Relaxed structures: P-4m2 AlGaAs2(100) [zincblende (110)] on P4/nmm SnO(001)

2 cells of AlGaAs2(100) on 3 of SnO(001), with [010] along [100]; the film is strained by +0.4% and −5.0% in the plane and +0.9% along its normal. The learned potential PET-MAD placed the film on the substrate, for up to three pairs of terminations. DFT then relaxed up to 6 Å on each side of the interface, with the rest of the substrate held and the rest of the film rigid, and the same atoms of each slab alone.

The interface (12 Al, 24 As, 12 Ga, 30 O and 30 Sn atoms), relaxed in r2SCAN+rVV10:
108
Lattice="3.7972 0 0 0 11.3917 0 0 0 60.48" pbc="T T F"
Sn 3.792 1.901 6.99
Sn 3.792 5.698 6.99
Sn 3.792 9.496 6.99
O 3.792 0.003 8.152
O 1.893 1.902 8.152
O 3.792 3.801 8.152
O 1.893 5.699 8.152
O 3.792 7.598 8.152
O 1.893 9.496 8.152
Sn 1.894 0.003 9.304
Sn 1.894 3.8 9.304
Sn 1.894 7.598 9.304
Sn 0 1.899 11.895
Sn 0 5.696 11.895
Sn 0 9.493 11.895
O 0 0 13.047
O 1.899 1.899 13.047
O 0 3.797 13.047
O 1.899 5.696 13.047
O 0 7.594 13.047
O 1.899 9.493 13.047
Sn 1.899 0 14.199
Sn 1.899 3.797 14.199
Sn 1.899 7.594 14.199
Sn 0 1.899 16.666
Sn 0 5.696 16.666
Sn 0 9.493 16.666
O 0 0 17.818
O 1.899 1.899 17.818
O 0 3.797 17.818
O 1.899 5.696 17.818
O 0 7.594 17.818
O 1.899 9.493 17.818
Sn 1.899 0 18.97
Sn 1.899 3.797 18.97
Sn 1.899 7.594 18.97
Sn 0 1.899 21.437
Sn 0 5.696 21.437
Sn 0 9.493 21.437
O 0 0 22.588
O 1.899 1.899 22.588
O 0 3.797 22.588
O 1.899 5.696 22.588
O 0 7.594 22.588
O 1.899 9.493 22.588
Sn 1.899 0 23.74
Sn 1.899 3.797 23.74
Sn 1.899 7.594 23.74
Sn 0.002 1.841 26.091
Sn 0.002 5.753 26.487
Sn 0.002 9.47 26.485
O 1.901 1.989 27.11
O 0.002 0.047 27.339
O 0.004 3.781 27.426
O 1.901 5.682 27.689
O 1.901 9.469 27.672
O 0.002 7.561 27.774
Sn 1.902 3.612 28.459
Sn 1.901 0.114 28.647
Sn 1.901 7.566 28.835
As 0.003 10.271 30.906
As 0.004 5.103 30.979
Al 1.903 3.661 31.234
Al 1.902 8.87 31.347
Ga 0.004 0.337 32.899
As 1.903 1.855 32.916
Ga 0.004 6.049 33.186
As 1.903 7.496 33.289
As 0.004 10.475 35.048
Al 1.903 3.144 35.052
As 0.004 4.621 35.135
Al 1.903 9 35.164
Ga 0.004 0.367 37.119
As 1.903 1.845 37.119
Ga 0.004 6.063 37.119
As 1.903 7.541 37.119
Al 1.904 3.211 39.135
As 0.006 4.678 39.135
Al 1.904 8.907 39.135
As 0.006 10.374 39.135
Ga 0.004 0.367 41.15
As 1.903 1.845 41.151
Ga 0.004 6.063 41.15
As 1.903 7.541 41.151
Al 1.904 3.211 43.166
As 0.006 4.678 43.166
Al 1.904 8.907 43.166
As 0.006 10.374 43.166
Ga 0.004 0.367 45.182
As 1.903 1.845 45.182
Ga 0.004 6.063 45.182
As 1.903 7.541 45.182
Al 1.904 3.211 47.197
As 0.006 4.678 47.197
Al 1.904 8.907 47.197
As 0.006 10.374 47.197
Ga 0.009 0.386 49.182
As 1.907 1.875 49.239
Ga 0.009 6.082 49.182
As 1.907 7.571 49.239
As 0.01 4.674 51.188
As 0.01 10.37 51.188
Al 1.91 3.195 51.337
Al 1.91 8.891 51.337
Ga 0.006 0.795 52.756
Ga 0.006 6.491 52.756
As 1.905 2.009 53.494
As 1.905 7.705 53.494

The strained slab of P-4m2 AlGaAs2(100) [zincblende (110)] alone (12 Al, 24 As and 12 Ga atoms), relaxed in r2SCAN+rVV10:
48
Lattice="3.7972 0 0 0 11.3917 0 0 0 35.84" pbc="T T F"
As 0.004 4.896 6.567
As 0.004 10.591 6.568
Al 1.903 3.655 7.277
Al 1.903 9.351 7.278
Ga 0.006 0.347 8.751
Ga 0.006 6.043 8.751
As 1.905 1.838 8.864
As 1.905 7.534 8.864
As 0.004 4.716 10.84
As 0.004 10.412 10.84
Al 1.902 3.227 10.884
Al 1.902 8.923 10.884
Ga 0.002 0.366 12.884
As 1.901 1.845 12.884
Ga 0.002 6.062 12.884
As 1.901 7.541 12.884
Al 1.902 3.211 14.9
As 0.004 4.677 14.9
Al 1.902 8.906 14.9
As 0.004 10.373 14.9
Ga 0.002 0.366 16.915
As 1.901 1.845 16.915
Ga 0.002 6.062 16.915
As 1.901 7.541 16.915
Al 1.902 3.211 18.931
As 0.004 4.677 18.931
Al 1.902 8.906 18.931
As 0.004 10.373 18.931
Ga 0.002 0.366 20.946
As 1.901 1.845 20.947
Ga 0.002 6.062 20.946
As 1.901 7.541 20.947
Al 1.902 3.211 22.962
As 0.004 4.677 22.962
Al 1.902 8.906 22.962
As 0.004 10.373 22.962
Ga 0.007 0.386 24.947
Ga 0.007 6.082 24.947
As 1.906 1.874 25.004
As 1.906 7.57 25.004
As 0.008 4.673 26.953
As 0.008 10.369 26.953
Al 1.908 3.195 27.102
Al 1.908 8.891 27.102
Ga 0.004 0.794 28.521
Ga 0.004 6.49 28.521
As 1.904 2.008 29.259
As 1.904 7.704 29.259

The interface (12 Al, 24 As, 12 Ga, 30 O and 30 Sn atoms), relaxed in r2SCAN+rVV10:
108
Lattice="3.7972 0 0 0 11.3917 0 0 0 60.48" pbc="T T F"
Sn 3.792 1.901 7.015
Sn 3.792 5.698 7.015
Sn 3.792 9.496 7.015
O 3.792 0.003 8.177
O 1.893 1.902 8.177
O 3.792 3.801 8.177
O 1.893 5.699 8.177
O 3.792 7.598 8.177
O 1.893 9.496 8.177
Sn 1.894 0.003 9.329
Sn 1.894 3.8 9.329
Sn 1.894 7.598 9.329
Sn 0 1.899 11.921
Sn 0 5.696 11.921
Sn 0 9.493 11.921
O 0 0 13.072
O 1.899 1.899 13.072
O 0 3.797 13.072
O 1.899 5.696 13.072
O 0 7.594 13.072
O 1.899 9.493 13.072
Sn 1.899 0 14.224
Sn 1.899 3.797 14.224
Sn 1.899 7.594 14.224
Sn 0 1.899 16.691
Sn 0 5.696 16.691
Sn 0 9.493 16.691
O 0 0 17.843
O 1.899 1.899 17.843
O 0 3.797 17.843
O 1.899 5.696 17.843
O 0 7.594 17.843
O 1.899 9.493 17.843
Sn 1.899 0 18.995
Sn 1.899 3.797 18.995
Sn 1.899 7.594 18.995
Sn 0 1.899 21.462
Sn 0 5.696 21.462
Sn 0 9.493 21.462
O 0 0 22.614
O 1.899 1.899 22.614
O 0 3.797 22.614
O 1.899 5.696 22.614
O 0 7.594 22.614
O 1.899 9.493 22.614
Sn 1.899 0 23.765
Sn 1.899 3.797 23.765
Sn 1.899 7.594 23.765
Sn 0.003 9.442 26.112
Sn 0.003 5.649 26.519
Sn 0.003 1.948 26.556
O 1.902 9.575 27.129
O 0.003 7.636 27.341
O 0.003 11.358 27.477
O 1.901 5.667 27.697
O 1.901 1.87 27.751
O 0.002 3.765 27.828
Sn 1.901 11.18 28.512
Sn 1.902 7.708 28.637
Sn 1.901 3.773 28.902
As 0.002 6.544 30.892
As 0.002 1.4 30.967
Ga 1.9 11.351 31.266
Ga 1.901 5.162 31.377
Al 0.001 8.008 32.877
As 1.9 9.527 32.909
Al 0.001 2.333 33.175
As 1.9 3.774 33.297
As 0.001 6.765 35.031
Ga 1.9 10.815 35.042
As 0.001 0.896 35.121
Ga 1.899 5.292 35.161
Al 0 2.351 37.103
As 1.899 3.818 37.103
Al 0 8.047 37.103
As 1.899 9.514 37.103
As 3.797 0.985 39.119
Ga 1.897 5.202 39.118
As 3.797 6.681 39.119
Ga 1.897 10.898 39.118
Al 0 2.351 41.134
As 1.899 3.818 41.134
Al 0 8.047 41.134
As 1.899 9.514 41.134
Ga 1.897 5.202 43.15
Ga 1.897 10.898 43.15
As 3.797 0.985 43.15
As 3.797 6.681 43.15
Al 0 2.351 45.166
As 1.899 3.818 45.166
Al 0 8.047 45.166
As 1.899 9.514 45.166
As 3.797 0.985 47.181
Ga 1.897 5.202 47.181
As 3.797 6.681 47.181
Ga 1.897 10.898 47.181
Al 0 2.367 49.18
As 1.899 3.847 49.214
Al 0 8.062 49.18
As 1.899 9.543 49.214
As 0.005 0.979 51.19
As 0.005 6.674 51.19
Ga 1.904 5.183 51.304
Ga 1.904 10.879 51.304
Al 3.794 2.789 52.783
Al 3.794 8.485 52.783
As 1.896 4.03 53.484
As 1.896 9.726 53.484

The strained slab of P-4m2 AlGaAs2(100) [zincblende (110)] alone (12 Al, 24 As and 12 Ga atoms), relaxed in r2SCAN+rVV10:
48
Lattice="3.7972 0 0 0 11.3917 0 0 0 35.84" pbc="T T F"
As 3.794 1.139 6.575
As 3.794 6.835 6.575
Ga 1.895 5.614 7.311
Ga 1.895 11.31 7.311
Al 3.795 2.32 8.737
Al 3.795 8.016 8.738
As 1.896 3.803 8.882
As 1.896 9.499 8.882
As 3.795 0.997 10.831
As 3.795 6.693 10.831
Ga 1.896 5.207 10.89
Ga 1.896 10.903 10.89
Al 3.794 2.344 12.877
As 1.896 3.811 12.877
Al 3.794 8.04 12.877
As 1.896 9.507 12.877
As 3.793 0.979 14.893
Ga 1.894 5.196 14.892
As 3.793 6.674 14.893
Ga 1.894 10.892 14.892
Al 3.794 2.344 16.908
As 1.896 3.811 16.908
Al 3.794 8.04 16.908
As 1.896 9.507 16.908
As 3.793 0.979 18.924
Ga 1.894 5.196 18.923
As 3.793 6.674 18.924
Ga 1.894 10.892 18.923
Al 3.794 2.344 20.939
As 1.896 3.811 20.939
Al 3.794 8.04 20.939
As 1.896 9.507 20.939
As 3.793 0.979 22.955
Ga 1.894 5.196 22.955
As 3.793 6.674 22.955
Ga 1.894 10.892 22.955
Al 3.794 2.36 24.953
As 1.895 3.841 24.988
Al 3.794 8.056 24.953
As 1.895 9.537 24.988
As 0.001 0.972 26.963
As 0.001 6.668 26.963
Ga 1.901 5.177 27.078
Ga 1.901 10.872 27.078
Al 3.79 2.782 28.557
Al 3.79 8.478 28.557
As 1.893 4.023 29.257
As 1.893 9.719 29.257
